Relaxed structures from a DFT study of an adlayer of acac on Rh(211)

They can include metastable forms and reference structures, such as a clean host or a free molecule. Learned potentials proposed many of the starting structures, and made any amorphous part.

A slab (C35H49O14Rh120), relaxed in rev-vdW-DF2 with the first 60 atoms held:
218
Lattice="13.4753 0 0 -2.6951 13.2031 0 0 0 27.5" pbc="T T F"
Rh 6.738 0 6
Rh -0.27 1.32 6
Rh 6.199 2.641 6
Rh -0.808 3.961 6
Rh 5.66 5.281 6
Rh -1.347 6.601 6
Rh 5.121 7.922 6
Rh -1.887 9.242 6
Rh 4.582 10.562 6
Rh -2.426 11.883 6
Rh 2.156 0.44 6.778
Rh 8.624 1.76 6.778
Rh 1.617 3.081 6.778
Rh 8.085 4.401 6.778
Rh 1.078 5.721 6.778
Rh 7.546 7.042 6.778
Rh 0.539 8.362 6.778
Rh 7.007 9.682 6.778
Rh 0 11.002 6.778
Rh 6.468 12.323 6.778
Rh 11.05 0.88 7.556
Rh 4.043 2.2 7.556
Rh 10.511 3.521 7.556
Rh 3.504 4.841 7.556
Rh 9.972 6.161 7.556
Rh 2.965 7.482 7.556
Rh 9.433 8.802 7.556
Rh 2.426 10.122 7.556
Rh 8.894 11.443 7.556
Rh 1.887 12.763 7.556
Rh 0 0 8.334
Rh 6.468 1.32 8.334
Rh -0.539 2.641 8.334
Rh 5.929 3.961 8.334
Rh -1.078 5.281 8.334
Rh 5.39 6.601 8.334
Rh -1.617 7.922 8.334
Rh 4.851 9.242 8.334
Rh -2.156 10.562 8.334
Rh 4.312 11.883 8.334
Rh 8.894 0.44 9.112
Rh 1.887 1.76 9.112
Rh 8.355 3.081 9.112
Rh 1.347 4.401 9.112
Rh 7.816 5.721 9.112
Rh 0.808 7.042 9.112
Rh 7.277 8.362 9.112
Rh 0.27 9.682 9.112
Rh 6.738 11.002 9.112
Rh -0.269 12.323 9.112
Rh 4.312 0.88 9.89
Rh 10.78 2.2 9.89
Rh 3.773 3.521 9.89
Rh 10.241 4.841 9.89
Rh 3.234 6.161 9.89
Rh 9.702 7.482 9.89
Rh 2.695 8.802 9.89
Rh 9.163 10.122 9.89
Rh 2.156 11.443 9.89
Rh 8.624 12.763 9.89
Rh 6.72 0 10.624
Rh 6.191 2.646 10.629
Rh 5.648 5.279 10.637
Rh 5.098 7.917 10.646
Rh 4.564 10.552 10.637
Rh 13.183 1.321 10.663
Rh 12.638 3.95 10.665
Rh 12.106 6.598 10.66
Rh 11.571 9.24 10.652
Rh 11.042 11.887 10.655
Rh 2.13 0.464 11.438
Rh 8.614 1.765 11.391
Rh 8.088 4.417 11.427
Rh 1.053 5.707 11.416
Rh 7.523 7.037 11.387
Rh 0.514 8.355 11.41
Rh 6.989 9.665 11.399
Rh -0.023 10.978 11.445
Rh 6.454 12.329 11.384
Rh 1.586 3.076 11.456
Rh 11.06 0.865 12.249
Rh 4.061 2.179 12.176
Rh 10.522 3.517 12.243
Rh 3.495 4.841 12.158
Rh 9.977 6.178 12.244
Rh 2.956 7.487 12.195
Rh 9.427 8.802 12.194
Rh 2.428 10.11 12.225
Rh 8.897 11.45 12.178
Rh 1.885 12.758 12.184
Rh 4.331 11.888 12.944
Rh 0.027 0.007 13.016
Rh 6.473 1.317 12.966
Rh 12.903 2.623 13.031
Rh 5.966 3.957 12.985
Rh 12.376 5.269 13.002
Rh 5.349 6.583 12.991
Rh 11.824 7.917 13.048
Rh 4.818 9.221 13.032
Rh 11.313 10.555 13.017
Rh 6.685 11.002 13.641
Rh 8.874 0.424 13.665
Rh 8.366 3.074 13.67
Rh 1.303 4.405 13.74
Rh 7.759 5.686 13.673
Rh 0.769 7.018 13.664
Rh 7.213 8.384 13.65
Rh 0.236 9.687 13.744
Rh -0.277 12.34 13.699
Rh 1.922 1.774 13.812
Rh 3.884 3.534 14.355
Rh 2.221 11.497 14.414
Rh 4.398 0.887 14.475
Rh 3.202 6.095 14.489
Rh 9.752 7.514 14.498
Rh 2.738 8.803 14.526
Rh 9.066 10.094 14.458
Rh 8.682 12.745 14.495
Rh 10.696 2.102 14.625
Rh 10.163 4.823 14.61
O 7.735 6.979 15.417
H 6.669 1.12 15.712
O 0.893 8.98 15.743
O 1.169 4.831 15.755
O 11.655 5.649 15.785
O 10.433 10.816 15.809
H 4.691 10.712 15.902
O 1.741 1.955 15.986
H 5.389 12.362 16.003
C 5.78 0.596 16.106
O 12.015 2.682 16.118
C 3.221 12.317 16.103
H -1.511 12.835 16.102
O 9.296 1.548 16.196
C 2.419 5.001 16.213
O 7.796 10.048 16.238
C 10.004 11.996 16.183
C 3.289 3.766 16.3
H 5.265 6.592 16.292
O 9.056 4.49 16.363
O 3.701 8.659 16.391
C 4.58 11.705 16.36
H 6.22 5.109 16.496
O 10.094 8.09 16.517
O 2.159 11.609 16.452
C 8.624 12.235 16.603
H -0.058 0.746 16.719
C 2.509 2.602 16.732
C 7.334 6.909 16.654
C -2.42 12.91 16.718
H 4.158 3.936 16.948
C 6.083 6.134 16.881
H 0.112 6.58 16.893
H -1.29 9.709 16.86
C 0.835 9.373 16.973
H -0.267 11.141 17.013
C 7.851 11.081 16.958
C 11.624 5.81 17.054
H 8.506 13.107 17.248
H 2.032 6.845 17.292
C 5.412 1.195 17.405
C 11.82 2.609 17.377
C 2.527 5.883 17.437
C -0.4 10.105 17.37
C 9.536 1.591 17.452
C 9.343 8.094 17.543
H 4.681 11.573 17.454
H 0.122 3.759 17.626
C 9.417 4.771 17.559
C -0.714 6.613 17.605
C 3.21 8.857 17.556
O 5.626 2.391 17.656
H 3.574 6.044 17.713
C 8.052 7.525 17.669
H -1.055 7.653 17.696
H -2.17 12.603 17.753
C 10.624 5.373 17.928
H 5.81 6.093 17.944
C 1.882 9.18 17.88
H 7.985 0.209 17.991
C 10.715 2.056 18.04
C 2.546 2.305 18.207
C -0.539 3.134 18.236
H 7.511 4.009 18.238
H 2.026 5.379 18.287
H 5.191 8.51 18.313
C 7.215 11.025 18.32
H 1.294 12.97 18.253
C 8.442 1.125 18.375
H 2.101 1.331 18.447
H 7.647 1.88 18.411
H 6.456 10.239 18.361
C 4.923 0.28 18.521
H 10.239 9.781 18.507
H -0.538 10.124 18.46
H 0.02 2.276 18.635
H 3.577 2.377 18.566
H -0.393 6.261 18.596
H 6.79 11.994 18.605
H 1.991 3.099 18.73
C 8.431 4.433 18.656
H 7.606 7.529 18.664
C 4.194 8.748 18.701
H 2.967 12.686 18.698
C 9.943 8.753 18.767
H 1.68 9.43 18.923
H 10.773 5.571 18.992
H 10.76 2.057 19.13
H 12.541 3.703 19.089
H 10.856 8.22 19.07
H 8.004 10.791 19.054
H 8.19 5.337 19.231
H 4.233 9.691 19.268
H 4.8 0.863 19.442
H 8.819 0.958 19.393
H 8.882 3.713 19.354
H 3.879 7.958 19.402
H 9.246 8.769 19.615

A slab (C35H49O14Rh120), relaxed in rev-vdW-DF2 with the first 60 atoms held:
218
Lattice="13.4753 0 0 -2.6951 13.2031 0 0 0 27.5" pbc="T T F"
Rh 6.738 0 6
Rh -0.27 1.32 6
Rh 6.199 2.641 6
Rh -0.808 3.961 6
Rh 5.66 5.281 6
Rh -1.347 6.601 6
Rh 5.121 7.922 6
Rh -1.887 9.242 6
Rh 4.582 10.562 6
Rh -2.426 11.883 6
Rh 2.156 0.44 6.778
Rh 8.624 1.76 6.778
Rh 1.617 3.081 6.778
Rh 8.085 4.401 6.778
Rh 1.078 5.721 6.778
Rh 7.546 7.042 6.778
Rh 0.539 8.362 6.778
Rh 7.007 9.682 6.778
Rh 0 11.002 6.778
Rh 6.468 12.323 6.778
Rh 11.05 0.88 7.556
Rh 4.043 2.2 7.556
Rh 10.511 3.521 7.556
Rh 3.504 4.841 7.556
Rh 9.972 6.161 7.556
Rh 2.965 7.482 7.556
Rh 9.433 8.802 7.556
Rh 2.426 10.122 7.556
Rh 8.894 11.443 7.556
Rh 1.887 12.763 7.556
Rh 0 0 8.334
Rh 6.468 1.32 8.334
Rh -0.539 2.641 8.334
Rh 5.929 3.961 8.334
Rh -1.078 5.281 8.334
Rh 5.39 6.601 8.334
Rh -1.617 7.922 8.334
Rh 4.851 9.242 8.334
Rh -2.156 10.562 8.334
Rh 4.312 11.883 8.334
Rh 8.894 0.44 9.112
Rh 1.887 1.76 9.112
Rh 8.355 3.081 9.112
Rh 1.347 4.401 9.112
Rh 7.816 5.721 9.112
Rh 0.808 7.042 9.112
Rh 7.277 8.362 9.112
Rh 0.27 9.682 9.112
Rh 6.738 11.002 9.112
Rh -0.269 12.323 9.112
Rh 4.312 0.88 9.89
Rh 10.78 2.2 9.89
Rh 3.773 3.521 9.89
Rh 10.241 4.841 9.89
Rh 3.234 6.161 9.89
Rh 9.702 7.482 9.89
Rh 2.695 8.802 9.89
Rh 9.163 10.122 9.89
Rh 2.156 11.443 9.89
Rh 8.624 12.763 9.89
Rh 6.177 2.635 10.635
Rh 5.638 5.285 10.646
Rh 11.578 9.229 10.638
Rh 11.042 11.877 10.634
Rh 4.031 13.195 10.641
Rh 13.181 1.318 10.655
Rh 12.643 3.957 10.66
Rh 12.113 6.594 10.655
Rh 5.101 7.92 10.659
Rh 4.571 10.55 10.654
Rh 2.144 0.434 11.378
Rh 8.606 1.765 11.417
Rh 1.58 3.08 11.406
Rh 8.07 4.399 11.39
Rh 1.06 5.719 11.404
Rh 7.529 7.024 11.418
Rh 0.528 8.357 11.393
Rh -0.014 10.969 11.43
Rh 6.458 12.3 11.424
Rh 6.983 9.661 11.452
Rh 11.053 0.876 12.228
Rh 4.041 2.22 12.193
Rh 10.513 3.528 12.238
Rh 3.48 4.844 12.205
Rh 9.976 6.172 12.237
Rh 2.956 7.509 12.235
Rh 9.441 8.802 12.197
Rh 2.444 10.129 12.246
Rh 8.905 11.439 12.17
Rh 1.901 12.764 12.193
Rh 0.026 0.003 13.002
Rh 6.462 1.323 13
Rh 12.899 2.614 13.019
Rh 5.901 3.958 12.981
Rh 12.371 5.271 13.037
Rh 5.366 6.597 13.03
Rh 11.837 7.908 13.025
Rh -2.128 10.563 12.984
Rh 4.337 11.886 12.991
Rh 4.838 9.23 13.06
Rh 7.747 5.704 13.642
Rh 0.764 7.028 13.65
Rh 8.872 0.438 13.674
Rh 1.873 1.728 13.672
Rh 8.309 3.035 13.662
Rh 1.307 4.373 13.705
Rh 7.252 8.362 13.699
Rh 0.238 9.689 13.715
Rh -0.286 12.334 13.68
Rh 6.725 10.992 13.777
Rh 4.277 0.908 14.436
Rh 3.713 3.507 14.441
Rh 9.241 10.15 14.391
Rh 2.183 11.52 14.449
Rh 8.625 12.741 14.448
Rh 10.346 4.876 14.531
Rh 3.175 6.142 14.484
Rh 9.801 7.557 14.54
Rh 10.709 2.16 14.628
Rh 2.765 8.844 14.559
O 8.317 4.492 15.38
O 7.878 7.515 15.627
O 0.796 4.3 15.722
O 0.731 9.017 15.653
H -0.48 6.827 15.821
O 6.613 10.717 15.966
H -1.893 12.537 16.001
O 12.149 2.504 16.081
H 6.124 3.345 16.125
H 4.942 12.845 16.109
H 5.806 5.061 16.192
C 1.134 5.435 16.202
C 5.18 0.831 16.33
H 6.114 1.406 16.287
O 9.305 1.921 16.264
O 9.768 10.627 16.267
H -0.472 11.235 16.267
C 9.561 11.938 16.309
C 2.808 12.585 16.306
O 10.624 7.935 16.444
H 4.401 11.15 16.383
H 13.226 0.648 16.528
O 3.483 3.586 16.529
C 2.521 5.776 16.529
H -1.595 9.902 16.532
O 1.874 11.69 16.484
C 8.205 12.437 16.472
C 7.821 4.526 16.588
O 10.753 5.028 16.634
O 3.382 8.89 16.627
C 4.218 12.2 16.634
C 6.369 4.255 16.694
C 0.022 6.317 16.668
H 5.649 6.993 16.736
C 10.743 12.79 16.664
H 2.406 1.132 16.847
C 0.491 9.509 16.818
C 7.208 11.419 16.806
C 7.634 7.782 16.871
H 5.727 8.727 16.93
C -0.692 10.381 16.931
H 10.85 0.135 17.087
C 3.254 4.668 17.127
H -0.763 5.661 17.065
H 2.582 6.693 17.122
C 12.021 2.469 17.349
C 6.197 7.788 17.262
H 0.351 7.067 17.394
C 9.574 1.96 17.513
H 0.687 2.634 17.518
C 10.019 8.152 17.544
C 4.415 1.222 17.567
C 2.99 0.783 17.713
H 6.043 4.137 17.732
C 8.608 4.805 17.686
C 10.003 5.048 17.658
C 2.737 9.027 17.727
H 4.354 12.342 17.724
H -2.426 12.599 17.709
H 0.267 12.886 17.686
C 8.635 8.052 17.797
C 1.365 9.275 17.886
H 7.462 1.956 18.03
H -0.849 10.751 17.951
C 10.849 2.17 18.065
C -0.202 2.775 18.142
H 6.081 7.685 18.348
C 7.018 11.147 18.272
C 8.432 1.685 18.462
O 5.007 1.821 18.466
H -0.225 3.831 18.461
H 6.119 10.553 18.465
C 3.633 4.789 18.581
H -1.555 8.291 18.572
H 7.902 10.575 18.602
H 8.394 0.607 18.687
H 2.567 1.16 18.653
H 8.113 4.846 18.657
H 4.322 5.64 18.712
C 10.875 8.589 18.714
H 8.315 8.213 18.828
H 10.835 9.687 18.779
H 7.002 12.083 18.848
H 4.101 3.865 18.941
H 11.59 5.892 18.864
H 1.023 9.56 18.881
H 4.341 9.786 18.944
H -0.146 2.151 19.046
C 10.663 5.323 18.994
C 3.567 9.007 18.994
H 4.079 8.04 19.098
H 10.928 2.139 19.152
H 2.733 5.018 19.175
H 8.569 2.216 19.414
H 10.91 4.367 19.48
H 9.983 5.87 19.661
H 10.495 8.183 19.661
H 2.949 9.178 19.884

A slab (C35H49O14Rh120), relaxed in rev-vdW-DF2 with the first 60 atoms held:
218
Lattice="13.4753 0 0 -2.6951 13.2031 0 0 0 27.5" pbc="T T F"
Rh 6.738 0 6
Rh -0.27 1.32 6
Rh 6.199 2.641 6
Rh -0.808 3.961 6
Rh 5.66 5.281 6
Rh -1.347 6.601 6
Rh 5.121 7.922 6
Rh -1.887 9.242 6
Rh 4.582 10.562 6
Rh -2.426 11.883 6
Rh 2.156 0.44 6.778
Rh 8.624 1.76 6.778
Rh 1.617 3.081 6.778
Rh 8.085 4.401 6.778
Rh 1.078 5.721 6.778
Rh 7.546 7.042 6.778
Rh 0.539 8.362 6.778
Rh 7.007 9.682 6.778
Rh 0 11.002 6.778
Rh 6.468 12.323 6.778
Rh 11.05 0.88 7.556
Rh 4.043 2.2 7.556
Rh 10.511 3.521 7.556
Rh 3.504 4.841 7.556
Rh 9.972 6.161 7.556
Rh 2.965 7.482 7.556
Rh 9.433 8.802 7.556
Rh 2.426 10.122 7.556
Rh 8.894 11.443 7.556
Rh 1.887 12.763 7.556
Rh 0 0 8.334
Rh 6.468 1.32 8.334
Rh -0.539 2.641 8.334
Rh 5.929 3.961 8.334
Rh -1.078 5.281 8.334
Rh 5.39 6.601 8.334
Rh -1.617 7.922 8.334
Rh 4.851 9.242 8.334
Rh -2.156 10.562 8.334
Rh 4.312 11.883 8.334
Rh 8.894 0.44 9.112
Rh 1.887 1.76 9.112
Rh 8.355 3.081 9.112
Rh 1.347 4.401 9.112
Rh 7.816 5.721 9.112
Rh 0.808 7.042 9.112
Rh 7.277 8.362 9.112
Rh 0.27 9.682 9.112
Rh 6.738 11.002 9.112
Rh -0.269 12.323 9.112
Rh 4.312 0.88 9.89
Rh 10.78 2.2 9.89
Rh 3.773 3.521 9.89
Rh 10.241 4.841 9.89
Rh 3.234 6.161 9.89
Rh 9.702 7.482 9.89
Rh 2.695 8.802 9.89
Rh 9.163 10.122 9.89
Rh 2.156 11.443 9.89
Rh 8.624 12.763 9.89
Rh 6.723 0.003 10.639
Rh 13.178 1.311 10.645
Rh 12.646 3.958 10.645
Rh 5.641 5.271 10.647
Rh 6.173 2.648 10.665
Rh 12.109 6.609 10.664
Rh 5.085 7.917 10.663
Rh 11.572 9.238 10.658
Rh 4.564 10.553 10.669
Rh 11.031 11.87 10.653
Rh 2.132 0.438 11.383
Rh 8.597 1.775 11.432
Rh 1.595 3.073 11.402
Rh 8.06 4.392 11.397
Rh 1.06 5.717 11.384
Rh 7.508 7.03 11.376
Rh 0.53 8.343 11.419
Rh 6.98 9.676 11.387
Rh -0.006 11.008 11.388
Rh 6.451 12.329 11.385
Rh 11.062 0.853 12.237
Rh 4.057 2.188 12.199
Rh 10.525 3.503 12.184
Rh 3.515 4.841 12.169
Rh 9.949 6.165 12.181
Rh 2.962 7.496 12.224
Rh 9.43 8.813 12.171
Rh 2.417 10.134 12.223
Rh 8.897 11.439 12.238
Rh 1.9 12.791 12.22
Rh 0.009 0.016 12.994
Rh 6.495 1.33 12.976
Rh -0.535 2.64 12.973
Rh 12.377 5.267 12.978
Rh 5.364 6.596 12.985
Rh -1.599 7.9 13.033
Rh 4.89 9.264 13.046
Rh -2.152 10.595 13.04
Rh 4.3 11.871 13.001
Rh 5.93 3.957 13.176
Rh 8.896 0.423 13.676
Rh 1.907 1.75 13.689
Rh 8.439 3.05 13.714
Rh 1.299 4.358 13.667
Rh 7.788 5.738 13.712
Rh 0.806 7.003 13.699
Rh 7.276 8.316 13.652
Rh 0.277 9.659 13.686
Rh 6.711 11.027 13.667
Rh -0.294 12.372 13.707
Rh 9.61 7.489 14.426
Rh 3.673 3.552 14.452
Rh 10.224 4.836 14.482
Rh 3.209 6.15 14.453
Rh 9.042 10.101 14.466
Rh 2.036 11.422 14.504
Rh 8.613 12.675 14.518
Rh 4.271 0.946 14.583
Rh 10.789 2.122 14.562
Rh 2.539 8.783 14.596
H 11.108 10.576 14.864
C -1.194 10.321 15.095
C 6.125 4.069 15.326
O 4.462 9.005 15.315
O 11.618 8.045 15.361
O 3.29 13.181 15.447
O 12.594 2.313 15.595
H 6.337 3.016 15.58
O 8.469 4.054 15.64
C 7.364 4.878 15.581
O 11.931 5.247 15.655
C -0.557 11.556 15.67
O 1.27 5.945 15.779
O 4.502 5.794 15.94
C -1.362 9.104 15.871
C 4.845 4.491 15.974
H -2.434 12.569 15.997
O 0.709 11.429 16.114
H 6.656 10.294 16.207
H 5.331 11.929 16.198
H 6.797 8.55 16.341
O 9.851 1.992 16.396
H 1.207 3.444 16.541
C 4.81 9.268 16.526
O 9.132 9.305 16.457
C -1.456 12.453 16.48
H 1.7 0.236 16.591
O 3.616 1.141 16.576
H 6.412 6.497 16.63
H 8.197 6.595 16.563
O 1.839 8.869 16.58
O 8.799 12.675 16.642
H 8.403 0.37 16.715
C 7.34 5.918 16.674
C 3.634 13.111 16.699
C 12.707 2.674 16.816
C 6.265 9.417 16.759
C 11.962 5.65 16.865
C 5.054 12.705 16.925
C 0.983 6.021 17.035
H 10.261 6.819 17.199
H 1.138 1.871 17.321
C 0.647 2.852 17.284
C 4.595 3.871 17.345
H 9.946 5.079 17.322
C -1.121 9.177 17.34
C 10.322 2.46 17.488
H 5.18 2.956 17.483
H 3.533 3.643 17.506
H -0.308 9.875 17.543
H -1.612 12.009 17.484
C 4.173 0.72 17.644
C -0.314 5.931 17.55
C 10.666 5.867 17.577
H 3.02 6.537 17.557
C 2.538 9.264 17.573
C 3.931 9.428 17.596
C 11.645 2.852 17.716
H 7.409 5.419 17.662
C 9.004 9.622 17.691
C 5.478 0.202 17.761
H -0.894 8.188 17.75
H 6.493 9.532 17.825
H 11.439 9.575 17.811
C 9.057 12.216 17.798
C 2.11 6.15 18.028
H 5.238 12.354 17.951
H 4.907 4.609 18.105
H 8.43 3.096 18.246
H 0.699 3.323 18.274
H 8.395 7.615 18.25
C 9.02 10.89 18.277
H 2.341 5.152 18.434
H 12.903 0.695 18.493
C 9.31 2.541 18.608
H -0.41 6.091 18.627
H 4.381 9.698 18.551
H 11.898 3.205 18.716
H 10.787 5.938 18.667
C 8.898 8.48 18.69
H 1.348 10.602 18.723
H 5.855 0.013 18.767
C 1.798 9.603 18.848
C 12.132 0.019 18.876
H 2.5 0.15 18.853
C 3.349 0.849 18.905
H 8.966 1.529 18.874
H 1.813 6.78 18.878
H 2.934 1.864 18.985
H 9.902 8.163 19.011
H 0.99 8.89 19.047
H 11.269 0.638 19.153
H 9.066 10.838 19.366
H 9.718 3.028 19.503
H 8.347 8.799 19.585
H 2.481 9.633 19.707
H 3.938 0.623 19.802
H 9.813 12.72 19.775

A slab (C35H49O14Rh120), relaxed in rev-vdW-DF2 with the first 60 atoms held:
218
Lattice="13.4753 0 0 -2.6951 13.2031 0 0 0 27.5" pbc="T T F"
Rh 6.738 0 6
Rh -0.27 1.32 6
Rh 6.199 2.641 6
Rh -0.808 3.961 6
Rh 5.66 5.281 6
Rh -1.347 6.601 6
Rh 5.121 7.922 6
Rh -1.887 9.242 6
Rh 4.582 10.562 6
Rh -2.426 11.883 6
Rh 2.156 0.44 6.778
Rh 8.624 1.76 6.778
Rh 1.617 3.081 6.778
Rh 8.085 4.401 6.778
Rh 1.078 5.721 6.778
Rh 7.546 7.042 6.778
Rh 0.539 8.362 6.778
Rh 7.007 9.682 6.778
Rh 0 11.002 6.778
Rh 6.468 12.323 6.778
Rh 11.05 0.88 7.556
Rh 4.043 2.2 7.556
Rh 10.511 3.521 7.556
Rh 3.504 4.841 7.556
Rh 9.972 6.161 7.556
Rh 2.965 7.482 7.556
Rh 9.433 8.802 7.556
Rh 2.426 10.122 7.556
Rh 8.894 11.443 7.556
Rh 1.887 12.763 7.556
Rh 0 0 8.334
Rh 6.468 1.32 8.334
Rh -0.539 2.641 8.334
Rh 5.929 3.961 8.334
Rh -1.078 5.281 8.334
Rh 5.39 6.601 8.334
Rh -1.617 7.922 8.334
Rh 4.851 9.242 8.334
Rh -2.156 10.562 8.334
Rh 4.312 11.883 8.334
Rh 8.894 0.44 9.112
Rh 1.887 1.76 9.112
Rh 8.355 3.081 9.112
Rh 1.347 4.401 9.112
Rh 7.816 5.721 9.112
Rh 0.808 7.042 9.112
Rh 7.277 8.362 9.112
Rh 0.27 9.682 9.112
Rh 6.738 11.002 9.112
Rh -0.269 12.323 9.112
Rh 4.312 0.88 9.89
Rh 10.78 2.2 9.89
Rh 3.773 3.521 9.89
Rh 10.241 4.841 9.89
Rh 3.234 6.161 9.89
Rh 9.702 7.482 9.89
Rh 2.695 8.802 9.89
Rh 9.163 10.122 9.89
Rh 2.156 11.443 9.89
Rh 8.624 12.763 9.89
Rh 6.19 2.643 10.633
Rh 5.648 5.281 10.641
Rh 5.099 7.921 10.65
Rh 11.578 9.236 10.635
Rh 4.567 10.553 10.648
Rh 11.047 11.888 10.644
Rh 4.03 13.196 10.634
Rh 13.183 1.322 10.664
Rh 12.638 3.95 10.666
Rh 12.106 6.597 10.658
Rh 2.134 0.464 11.429
Rh 8.611 1.756 11.396
Rh 8.083 4.415 11.424
Rh 1.054 5.71 11.417
Rh 7.523 7.041 11.385
Rh 0.518 8.353 11.405
Rh 6.985 9.67 11.427
Rh -0.015 10.977 11.442
Rh 6.458 12.305 11.433
Rh 1.583 3.076 11.458
Rh 11.053 0.873 12.236
Rh 4.055 2.187 12.179
Rh 10.514 3.522 12.242
Rh 3.496 4.845 12.164
Rh 9.97 6.186 12.237
Rh 2.956 7.49 12.199
Rh 9.437 8.807 12.184
Rh 2.435 10.111 12.226
Rh 8.909 11.447 12.169
Rh 1.891 12.764 12.185
Rh 0.025 0.009 13.012
Rh 6.465 1.318 12.981
Rh 12.889 2.621 13.037
Rh 5.953 3.958 12.991
Rh 12.362 5.271 13.006
Rh 5.359 6.594 12.999
Rh 11.831 7.917 13.033
Rh 4.824 9.225 13.044
Rh -2.129 10.567 12.991
Rh 4.332 11.886 12.974
Rh 8.863 0.434 13.681
Rh 8.351 3.083 13.669
Rh 1.286 4.405 13.735
Rh 7.757 5.687 13.669
Rh 0.765 7.012 13.662
Rh 7.236 8.381 13.658
Rh 0.23 9.678 13.733
Rh -0.284 12.343 13.691
Rh 1.894 1.771 13.812
Rh 6.729 10.985 13.758
Rh 3.848 3.528 14.365
Rh 9.22 10.14 14.387
Rh 2.164 11.492 14.405
Rh 4.345 0.897 14.466
Rh 3.191 6.093 14.486
Rh 9.783 7.548 14.496
Rh 2.742 8.808 14.525
Rh 8.639 12.734 14.466
Rh 10.698 2.134 14.607
Rh 10.159 4.841 14.607
O 7.747 7.069 15.393
O 1.127 4.844 15.746
O 0.816 8.913 15.688
H 6.4 1.207 15.949
O 11.611 5.608 15.86
O 1.652 1.898 15.992
O 6.778 10.551 16.005
H 4.448 10.813 16.008
H 5.093 12.481 16.015
O 9.166 1.65 16.113
H -1.839 12.665 16.113
O 11.944 2.665 16.17
C 2.382 4.986 16.202
O 9.906 10.667 16.193
C 2.96 12.382 16.176
C 5.498 0.65 16.256
C 3.204 3.722 16.299
O 8.94 4.567 16.305
H 5.189 7.053 16.298
C 9.629 11.956 16.309
H 5.999 5.475 16.435
O 1.913 11.619 16.427
C 4.322 11.815 16.429
O 10.145 8.065 16.522
O 3.582 8.746 16.456
C 8.249 12.382 16.497
C 7.288 7.151 16.61
H 13.199 0.687 16.71
C 2.365 2.594 16.745
H -1.46 9.569 16.734
H -0.497 11.05 16.724
C 5.972 6.498 16.847
C 7.303 11.318 16.834
C 10.759 12.829 16.759
C 0.676 9.34 16.901
H 4.068 3.862 16.964
H 10.868 0.067 17.129
C 11.517 5.78 17.125
H 0.09 6.298 17.121
H 2.027 6.859 17.226
C -0.592 10.058 17.199
C 9.337 1.712 17.382
C 11.663 2.637 17.413
C 2.523 5.902 17.397
C 9.238 4.856 17.515
C 9.367 8.196 17.519
H 4.463 11.732 17.525
C 5.042 1.147 17.566
H 3.576 6.065 17.647
C 8.012 7.791 17.605
C 3.033 8.925 17.598
C -0.793 6.501 17.731
H -1.002 7.577 17.68
H -0.045 3.768 17.754
H -2.436 12.558 17.796
O 5.305 2.301 17.945
C 10.446 5.412 17.946
H 5.72 6.464 17.915
C 1.679 9.188 17.863
H 7.847 0.293 17.983
C 10.5 2.146 18.022
H 7.346 1.973 18.109
H 7.272 4.159 18.093
H 0.787 12.931 18.149
C 2.292 2.404 18.235
C 8.194 1.294 18.259
C 12.735 3.149 18.33
H 2.039 5.43 18.275
H -0.746 10.197 18.278
C 7.065 11.103 18.306
H 4.995 8.691 18.443
C 4.403 0.176 18.548
H 1.775 1.476 18.507
H 10.27 9.833 18.548
H 6.268 10.375 18.479
C 8.176 4.572 18.555
H 7.531 7.887 18.579
H 3.301 2.444 18.658
H 1.759 3.263 18.664
H 2.396 12.536 18.729
H -0.208 2.288 18.756
H -0.622 6.224 18.782
C 9.987 8.792 18.764
C 3.971 8.873 18.786
H 8.002 10.732 18.752
H 6.834 12.058 18.8
H 1.42 9.445 18.892
H 10.545 5.615 19.015
H 10.907 8.251 19.025
H 10.482 2.179 19.111
H 7.923 5.498 19.09
H 12.303 3.722 19.161
H 8.476 1.303 19.32
H 8.56 3.86 19.299
H 3.936 9.819 19.35
H 4.211 0.69 19.496
H 3.67 8.069 19.476
H 9.301 8.765 19.621
